Relaxed point defects in K2SnS3 (Pnma)

Each is one defect in a periodic cell, named by the atoms that it adds and removes. Nearby atoms may have rearranged, and its site needn't be the most stable one. Unless it was free, the lattice is the bulk crystal's, which may come from another functional.

K in place of one Sn atom (K25S36Sn11, charge -2, atomic moments summing to 0.6 μB), loosely relaxed in r2SCAN:
72
Lattice="0 -12.0232 0 -12.6069 0 0 0 0 -13.7531" pbc="T T T"
K -4.111 -11.022 -13.501
K -4.404 -7.016 -13.415
K -4.405 -3.01 -13.41
S -10.79 -11.003 -13.246
S -10.841 -7.136 -13.034
S -10.845 -2.894 -13.037
S -7.175 -7.129 -11.8
S -7.178 -2.889 -11.804
K -0.183 -5.009 -11.437
K -0.155 -9.074 -11.294
K -0.163 -0.946 -11.304
K -8.697 -11.023 -11.058
Sn -9.437 -7.074 -11.118
Sn -9.441 -2.951 -11.122
S -5.785 -11.017 -11.022
S -3.444 -8.693 -10.97
S -3.459 -1.326 -10.964
S -3.465 -5.01 -10.906
S -9.827 -5.011 -9.794
Sn -3.672 -11.019 -9.72
S -9.907 -8.749 -9.528
S -9.913 -1.275 -9.534
Sn -2.972 -6.948 -9.426
K -6.437 -5.006 -9.351
Sn -2.975 -3.073 -9.425
S -1.304 -11.026 -9.095
K -6.566 -8.832 -8.928
K -6.564 -1.19 -8.935
S -0.712 -6.948 -8.806
S -0.711 -3.07 -8.813
S -4.434 -6.919 -7.586
S -4.435 -3.101 -7.584
S -4.621 -11.021 -7.527
K -10.845 -11.023 -7.427
K -10.674 -6.934 -7.178
K -10.673 -3.092 -7.182
K -2.101 -9.09 -6.669
K -2.102 -0.935 -6.672
K -1.913 -5.006 -6.505
S -8.164 -9.026 -6.162
S -8.135 -5.013 -6.163
S -8.165 -1 -6.164
S -11.867 -9.02 -4.789
S -11.865 -1.003 -4.79
K -6.097 -11.025 -4.718
K -6.073 -7.022 -4.721
S -11.824 -5.012 -4.693
K -6.073 -3.003 -4.723
Sn -9.582 -9.028 -4.339
Sn -9.525 -5.009 -4.298
Sn -9.582 -0.992 -4.339
S -2.739 -7.006 -4.053
S -2.736 -3.016 -4.052
S -2.735 -11.024 -4.049
S -9.014 -11.022 -2.905
S -9.026 -7.024 -2.87
S -9.023 -2.996 -2.871
Sn -3.234 -9.008 -2.609
Sn -3.262 -5.01 -2.592
Sn -3.235 -1.016 -2.609
K -12.421 -11.023 -2.219
S -5.526 -9.022 -2.154
K -12.394 -7.018 -2.194
K -12.393 -3.006 -2.192
S -5.525 -1.002 -2.151
S -5.558 -5.012 -2.148
S -1.828 -8.981 -0.761
S -1.828 -1.041 -0.76
S -1.87 -5.011 -0.733
K -8.336 -8.969 -0.441
K -8.35 -1.046 -0.44
K -8.335 -5.01 -0.278

Sn in place of one S atom (K24S35Sn13, charge -2), loosely relaxed in r2SCAN:
72
Lattice="0 -12.0232 0 -12.6069 0 0 0 0 -13.7531" pbc="T T T"
K -4.566 -11.018 -13.426
K -4.356 -6.998 -13.399
K -4.352 -3.021 -13.395
S -10.719 -2.996 -12.951
S -10.716 -7.022 -12.948
S -7.319 -11.018 -11.73
Sn -9.736 -11.018 -11.515
K -0.115 -8.999 -11.456
S -7.041 -6.894 -11.542
K -0.163 -5.007 -11.503
S -7.043 -3.118 -11.544
K -0.113 -1.021 -11.448
Sn -9.348 -6.986 -11.032
Sn -9.35 -3.032 -11.035
S -3.561 -9.017 -10.936
S -3.606 -5.011 -10.888
S -3.556 -1.004 -10.936
S -9.856 -8.845 -9.626
S -9.918 -5.008 -9.636
S -9.861 -1.173 -9.629
Sn -3.048 -11.021 -9.499
Sn -3.106 -7.022 -9.446
Sn -3.107 -3.002 -9.446
K -6.633 -9.064 -9.14
K -6.638 -0.951 -9.142
S -0.767 -11.023 -9.011
S -0.818 -7.009 -8.989
S -0.819 -3.013 -8.987
K -6.587 -5.003 -8.94
S -4.447 -11.02 -7.651
S -4.487 -7.049 -7.581
S -4.488 -2.965 -7.58
K -10.508 -11.016 -7.24
K -10.606 -3.005 -7.151
K -10.607 -7.021 -7.147
K -1.873 -9.018 -6.558
K -1.873 -1.003 -6.56
K -1.917 -5.01 -6.548
S -8.153 -8.953 -6.134
S -8.168 -5.008 -6.122
S -8.158 -1.06 -6.134
K -6.036 -11.017 -4.901
S -11.83 -8.944 -4.889
S -11.832 -1.073 -4.898
S -11.887 -5.009 -4.783
K -6.202 -6.991 -4.591
K -6.208 -3.018 -4.584
Sn -9.594 -5.007 -4.264
Sn -9.54 -9.062 -4.198
Sn -9.546 -0.951 -4.197
S -2.814 -11.02 -4.078
S -2.768 -6.991 -4.038
S -2.785 -3.031 -4.042
S -9.09 -6.922 -2.824
S -9.093 -3.095 -2.824
Sn -3.262 -9.013 -2.591
Sn -3.232 -5.008 -2.568
Sn -3.27 -1.006 -2.594
K -12.583 -11.02 -2.549
Sn -8.569 -11.02 -2.378
K -12.361 -2.945 -2.253
S -5.554 -9.047 -2.16
K -12.352 -7.068 -2.248
S -5.562 -0.951 -2.163
S -5.509 -5.008 -2.011
S -1.883 -9.031 -0.721
S -1.8 -5.008 -0.729
S -1.889 -0.986 -0.725
S -10.262 -11.015 -0.57
K -8.354 -5.006 -0.289
K -8.063 -8.672 -0.149
K -8.065 -1.338 -0.146

Sn in place of one S atom (K24S35Sn13, charge -1, atomic moments summing to 0.6 μB), loosely relaxed in r2SCAN:
72
Lattice="0 -12.0232 0 -12.6069 0 0 0 0 -13.7531" pbc="T T T"
K -4.549 -11.019 -13.398
K -4.36 -6.987 -13.372
K -4.359 -3.028 -13.37
S -10.717 -7.056 -12.953
S -10.72 -2.955 -12.954
S -7.306 -11.018 -11.72
S -7.048 -6.899 -11.539
K -0.164 -5.005 -11.503
S -7.049 -3.115 -11.544
Sn -9.707 -11.019 -11.433
K -0.126 -8.986 -11.401
K -0.13 -1.033 -11.396
Sn -9.351 -7.007 -11.036
Sn -9.352 -3.01 -11.039
S -3.539 -9.011 -10.923
S -3.603 -5.009 -10.878
S -3.533 -1.008 -10.921
S -9.932 -5.008 -9.664
S -9.846 -8.881 -9.617
S -9.842 -1.137 -9.615
Sn -3.029 -11.019 -9.491
Sn -3.103 -7.014 -9.432
Sn -3.104 -3.008 -9.429
K -6.603 -9.062 -9.165
K -6.6 -0.952 -9.175
S -0.752 -11.021 -8.971
S -0.817 -6.999 -8.96
S -0.817 -3.023 -8.955
K -6.581 -5.003 -8.948
S -4.44 -11.02 -7.654
S -4.493 -7.053 -7.572
S -4.494 -2.959 -7.57
K -10.491 -11.02 -7.208
K -10.659 -7.002 -7.192
K -10.657 -3.017 -7.192
K -1.873 -9.008 -6.544
K -1.948 -5.011 -6.538
K -1.87 -1.009 -6.545
S -8.118 -8.908 -6.192
S -8.116 -1.107 -6.188
S -8.203 -5.009 -6.15
K -6.027 -11.017 -4.976
S -11.772 -8.96 -4.834
S -11.901 -5.005 -4.76
S -11.768 -1.056 -4.83
K -6.147 -6.951 -4.634
K -6.15 -3.069 -4.633
Sn -9.467 -8.916 -4.26
Sn -9.607 -5.008 -4.287
Sn -9.465 -1.103 -4.255
S -2.844 -11.02 -4.077
S -2.792 -7.003 -4.019
S -2.796 -3.017 -4.02
S -9.06 -6.892 -2.814
S -9.055 -3.127 -2.812
Sn -8.679 -11.02 -2.56
Sn -3.328 -9.019 -2.597
Sn -3.33 -0.999 -2.598
K -0.042 -11.017 -2.504
Sn -3.236 -5.008 -2.539
S -5.634 -9.058 -2.195
K -12.368 -7.07 -2.202
K -12.369 -2.944 -2.196
S -5.636 -0.953 -2.197
S -5.514 -5.01 -2.004
S -10.159 -11.01 -0.693
S -1.959 -9.033 -0.72
S -1.798 -5.009 -0.709
S -1.96 -0.984 -0.722
K -8.335 -5.009 -0.243
K -8.042 -8.699 -0.146
K -8.047 -1.312 -0.146

Sn in place of one K atom (K23S36Sn13, charge +3), loosely relaxed in r2SCAN:
72
Lattice="0 -12.0232 0 -12.6069 0 0 0 0 -13.7531" pbc="T T T"
K -4.411 -11.023 -13.334
K -4.322 -6.956 -13.322
K -4.32 -3.071 -13.321
S -10.799 -11.024 -12.974
S -10.769 -7.022 -12.968
S -10.769 -2.998 -12.97
S -7.105 -11.022 -11.715
S -7.062 -7.02 -11.682
S -7.061 -3 -11.682
K -0.151 -9.009 -11.383
K -0.175 -5.007 -11.446
K -0.151 -1.016 -11.38
Sn -9.365 -11.021 -11.125
Sn -9.334 -7.011 -11.134
Sn -9.334 -3.009 -11.136
S -3.483 -9.02 -10.935
S -3.534 -5.012 -10.912
S -3.482 -1.006 -10.935
S -9.803 -5.009 -9.686
S -9.783 -9.014 -9.64
S -9.782 -1.007 -9.64
Sn -3.035 -11.024 -9.453
Sn -3.063 -7.016 -9.466
Sn -3.064 -3.01 -9.465
K -6.418 -9.039 -9.215
K -6.474 -5.006 -9.184
K -6.42 -0.981 -9.217
S -0.758 -11.026 -8.906
S -0.793 -7.001 -8.923
S -0.793 -3.024 -8.921
S -4.459 -11.022 -7.62
S -4.489 -7.023 -7.629
S -4.491 -2.996 -7.629
K -10.689 -11.018 -7.256
K -10.836 -6.906 -7.258
K -10.834 -3.108 -7.26
K -1.977 -9.003 -6.62
K -2.009 -5.009 -6.585
K -1.978 -1.026 -6.617
S -8.29 -5.008 -6.188
S -7.531 -9.314 -5.696
S -7.532 -0.706 -5.703
S -11.578 -9.035 -4.824
K -5.94 -6.783 -4.811
K -5.942 -3.231 -4.813
S -11.574 -0.98 -4.827
S -11.901 -5.009 -4.609
S -3.091 -11.02 -4.28
Sn -9.605 -5.007 -4.272
Sn -9.371 -8.909 -4.194
Sn -9.367 -1.113 -4.195
S -2.736 -7.005 -4.069
S -2.734 -3.016 -4.066
Sn -6.586 -11.024 -4.009
Sn -3.315 -9.03 -2.781
S -8.906 -6.961 -2.804
S -8.904 -3.061 -2.803
Sn -3.315 -0.988 -2.782
S -8.821 -11.022 -2.746
S -5.734 -9.169 -2.513
Sn -3.187 -5.011 -2.531
S -5.732 -0.852 -2.508
K -12.458 -11.022 -2.121
K -12.381 -7.048 -2.085
S -5.476 -5.009 -2.079
K -12.383 -2.974 -2.082
S -2.114 -9.068 -0.819
S -2.114 -0.952 -0.82
S -1.789 -5.012 -0.692
K -8.326 -8.976 -0.204
K -8.234 -5.011 -0.237
K -8.322 -1.045 -0.202

Sn in place of one K atom (K23S36Sn13, charge +1), relaxed in r2SCAN:
72
Lattice="0 -12.0232 0 -12.6069 0 0 0 0 -13.7531" pbc="T T T"
K -4.423 -11.022 -13.418
K -4.377 -6.99 -13.399
K -4.371 -3.034 -13.391
S -10.79 -11.024 -13.05
S -10.784 -7.024 -13.028
S -10.786 -2.996 -13.027
S -7.114 -11.022 -11.691
S -7.095 -7.019 -11.674
S -7.095 -3.002 -11.675
K -0.212 -9.022 -11.483
K -0.207 -5.011 -11.508
K -0.211 -1.001 -11.476
Sn -9.392 -11.02 -11.179
Sn -9.377 -7.015 -11.174
Sn -9.378 -3.01 -11.175
S -3.549 -9.021 -10.915
S -3.557 -5.013 -10.915
S -3.545 -1.003 -10.913
S -9.873 -9.022 -9.716
S -9.872 -5.012 -9.723
S -9.868 -0.999 -9.716
Sn -3.062 -7.02 -9.464
Sn -3.063 -3.008 -9.465
Sn -3.065 -11.022 -9.439
K -6.488 -9.024 -9.134
K -6.505 -5.01 -9.146
K -6.489 -0.997 -9.142
S -0.78 -7.013 -8.959
S -0.781 -3.011 -8.958
S -0.779 -11.025 -8.939
S -4.473 -11.023 -7.59
S -4.469 -7.012 -7.614
S -4.469 -3.007 -7.616
K -10.629 -11.019 -7.191
K -10.726 -7.004 -7.212
K -10.726 -3.02 -7.219
K -1.957 -9.014 -6.559
K -1.959 -5.013 -6.564
K -1.953 -1.008 -6.559
S -8.226 -5.01 -6.207
S -7.944 -9.107 -6.059
S -7.918 -0.906 -6.049
K -6.027 -6.935 -4.755
K -6.022 -3.105 -4.767
S -11.714 -9.07 -4.716
S -11.857 -5.012 -4.72
S -11.698 -0.952 -4.728
Sn -6.328 -11.025 -4.422
Sn -9.439 -8.96 -4.273
Sn -9.563 -5.009 -4.304
Sn -9.426 -1.058 -4.272
S -2.699 -11.02 -4.074
S -2.734 -7.009 -4.047
S -2.733 -3.015 -4.047
S -8.67 -11.019 -2.92
S -8.965 -6.979 -2.847
S -8.963 -3.042 -2.847
Sn -3.305 -9.026 -2.674
Sn -3.311 -0.994 -2.683
Sn -3.213 -5.011 -2.562
S -5.651 -9.115 -2.351
S -5.66 -0.908 -2.377
K -12.408 -7.042 -2.182
K -12.409 -2.98 -2.183
K -12.491 -11.026 -2.147
S -5.499 -5.008 -2.091
S -2.029 -9.016 -0.737
S -1.813 -5.01 -0.712
S -2.042 -1.006 -0.742
K -8.273 -8.998 -0.306
K -8.247 -5.01 -0.312
K -8.272 -1.024 -0.306

Sn in place of one K atom (K23S36Sn13, charge +2, atomic moments summing to 0.6 μB), loosely relaxed in r2SCAN:
72
Lattice="0 -12.0232 0 -12.6069 0 0 0 0 -13.7531" pbc="T T T"
K -4.404 -11.014 -13.386
K -4.328 -6.97 -13.344
K -4.328 -3.05 -13.345
S -10.797 -11.025 -12.998
S -10.777 -7.025 -12.985
S -10.775 -2.997 -12.986
S -7.102 -11.025 -11.692
S -7.073 -7.016 -11.666
S -7.072 -3.002 -11.664
K -0.184 -5.01 -11.469
K -0.187 -9.018 -11.431
K -0.181 -1.012 -11.43
Sn -9.374 -11.023 -11.141
Sn -9.352 -7.013 -11.143
Sn -9.351 -3.01 -11.142
S -3.512 -9.022 -10.914
S -3.539 -5.011 -10.904
S -3.509 -1.002 -10.917
S -9.817 -9.018 -9.663
S -9.837 -5.011 -9.698
S -9.813 -1.005 -9.66
Sn -3.059 -7.017 -9.458
Sn -3.059 -3.006 -9.46
Sn -3.035 -11.024 -9.434
K -6.441 -9.03 -9.167
K -6.435 -0.985 -9.164
K -6.486 -5.01 -9.148
S -0.748 -11.027 -8.921
S -0.781 -7.005 -8.939
S -0.781 -3.02 -8.938
S -4.459 -11.022 -7.599
S -4.477 -7.016 -7.614
S -4.477 -3.003 -7.615
K -10.611 -11.02 -7.204
K -10.771 -6.959 -7.227
K -10.771 -3.075 -7.222
K -1.952 -9.007 -6.585
K -1.99 -5.008 -6.558
K -1.95 -1.023 -6.583
S -8.255 -5.012 -6.181
S -7.733 -9.222 -5.844
S -7.73 -0.797 -5.845
S -11.66 -9.043 -4.779
K -5.995 -6.841 -4.756
K -5.99 -3.181 -4.757
S -11.66 -0.972 -4.784
S -11.88 -5.012 -4.661
Sn -9.587 -5.007 -4.271
Sn -6.438 -11.02 -4.196
Sn -9.423 -8.922 -4.213
Sn -9.423 -1.09 -4.218
S -2.768 -11.022 -4.143
S -2.734 -7.01 -4.039
S -2.731 -3.01 -4.039
S -8.748 -11.02 -2.836
S -8.948 -6.964 -2.803
S -8.945 -3.051 -2.807
Sn -3.297 -9.037 -2.718
Sn -3.297 -0.983 -2.717
Sn -3.181 -5.009 -2.53
S -5.686 -9.133 -2.433
S -5.686 -0.886 -2.438
K -12.486 -11.022 -2.164
K -12.394 -7.047 -2.14
S -5.47 -5.011 -2.056
K -12.39 -2.967 -2.142
S -2.058 -9.034 -0.768
S -2.058 -0.982 -0.767
S -1.776 -5.009 -0.69
K -8.238 -5.007 -0.263
K -8.306 -8.99 -0.242
K -8.303 -1.038 -0.248

One K vacancy (K47S72Sn24, charge -1), loosely relaxed in r2SCAN:
143
Lattice="-12.6069 -12.0232 0 12.6069 -12.0232 0 0 -12.0232 13.7531" pbc="T T T"
K -4.353 -19.034 0.343
K -4.362 -15.025 0.345
K 8.253 -15.039 0.342
K -4.373 -11.023 0.344
K 8.263 -11.025 0.345
K -4.362 -7.023 0.343
S 1.851 -19.026 0.686
S 1.837 -15.018 0.723
S -10.752 -11.02 0.713
S 1.834 -11.022 0.72
S 1.839 -7.025 0.722
S 1.85 -3.018 0.686
S -7.087 -19.035 2.092
S 5.528 -19.03 2.079
S -7.08 -15.026 2.081
S 5.519 -15.022 2.091
S -7.092 -11.017 2.105
S 5.524 -11.018 2.084
K -0.199 -25.059 2.211
K -0.2 -21.031 2.211
K -0.205 -17.04 2.222
K -0.217 -13.025 2.23
K -0.217 -9.025 2.228
K -0.205 -5.009 2.221
Sn 3.229 -23.043 2.594
Sn 3.241 -19.054 2.553
Sn -9.366 -15.009 2.552
Sn 3.239 -15.033 2.579
Sn 3.243 -11.018 2.57
Sn 3.239 -7.005 2.578
S -3.605 -21.022 2.847
S 9.002 -13.044 2.846
S -3.588 -17.023 2.864
S 9.02 -17.043 2.863
S -3.585 -13.019 2.863
S -3.585 -9.022 2.863
S 2.718 -21.022 4.004
S -9.88 -17.02 4.009
S 2.726 -17.042 4.008
S -9.888 -13.04 4.005
S 2.727 -13.019 4.022
S 2.728 -9.019 4.022
Sn -3.065 -23.045 4.282
Sn -3.069 -19.041 4.302
Sn -3.072 -15.025 4.309
Sn 9.538 -15.025 4.301
Sn -3.07 -11.021 4.312
Sn -3.072 -7.017 4.31
S -0.783 -23.045 4.704
K -6.504 -21.043 4.655
K 6.057 -21.048 4.678
K -6.52 -17.019 4.656
K 6.086 -17.031 4.655
K -6.549 -13.004 4.677
K 6.101 -13.014 4.654
S -0.781 -27.065 4.759
S -0.781 -19.026 4.76
S -0.786 -15.023 4.78
S -0.785 -11.023 4.786
S -0.786 -7.021 4.78
S -4.441 -23.042 6.155
S -4.449 -19.034 6.171
S 8.145 -19.038 6.172
S -4.463 -15.02 6.171
S 8.158 -15.025 6.171
S -4.457 -11.018 6.176
K 1.945 -26.88 6.544
K 1.944 -19.201 6.544
K -10.652 -19.002 6.54
K 1.954 -15.057 6.54
K 1.949 -11.014 6.545
K -1.788 -24.993 7.18
K -1.786 -21.095 7.18
K -1.922 -17.047 7.214
K 10.691 -17.015 7.216
K -1.932 -13.031 7.222
K -1.931 -9.016 7.223
S 4.557 -25.09 7.625
S -8.125 -21.048 7.587
S 4.561 -20.996 7.626
S -8.127 -17.046 7.578
S 4.478 -17.02 7.577
S 4.481 -13.016 7.586
S 0.804 -29.061 8.964
S 0.8 -17.021 8.963
S 0.801 -13.013 8.974
S 0.802 -9.016 8.974
S 0.766 -25.091 9.095
K -6.063 -23.049 9.091
K 6.531 -23.046 9.117
S 0.768 -20.99 9.093
K -6.074 -19.045 9.099
K 6.533 -19.013 9.131
K -6.077 -15.054 9.124
K 6.531 -15.031 9.098
Sn 3.09 -29.03 9.442
Sn 3.065 -25.009 9.389
Sn 3.067 -21.074 9.388
Sn -9.519 -21.038 9.447
Sn 3.086 -17.052 9.44
Sn 3.086 -13.02 9.446
S -2.702 -27.044 9.738
S -2.707 -23.045 9.735
S 9.912 -23.044 9.741
S -2.704 -19.046 9.736
S 9.908 -19.034 9.744
S -2.701 -15.032 9.742
S 3.607 -27.054 10.876
S -9.002 -23.041 10.894
S 3.611 -23.041 10.866
S -9.005 -19.041 10.881
S 3.603 -19.027 10.876
S 3.599 -15.018 10.88
Sn -3.211 -29.047 11.187
Sn -3.218 -25.044 11.189
Sn -3.219 -21.046 11.187
Sn 9.396 -21.041 11.186
Sn -3.212 -17.043 11.185
Sn -3.211 -13.027 11.186
K 0.245 -31.047 11.525
K 0.246 -23.034 11.548
K 0.246 -15.028 11.522
K 0.25 -11.011 11.535
K 0.256 -27.067 11.56
K 0.251 -19.009 11.556
S 7.116 -25.05 11.678
S -5.505 -25.045 11.656
S -5.505 -21.049 11.656
S 7.116 -21.041 11.679
S -5.495 -17.046 11.666
S 7.113 -17.022 11.669
S -1.805 -33.064 13.037
S 10.802 -25.043 13.035
S -1.824 -17.023 13.049
S -1.823 -29.06 13.051
S -1.834 -25.046 13.055
S -1.836 -21.035 13.054
K 4.356 -29.054 13.399
K -8.239 -25.035 13.418
K 4.347 -25.047 13.394
K -8.238 -21.044 13.417
K 4.348 -21.034 13.394
K 4.359 -17.026 13.399
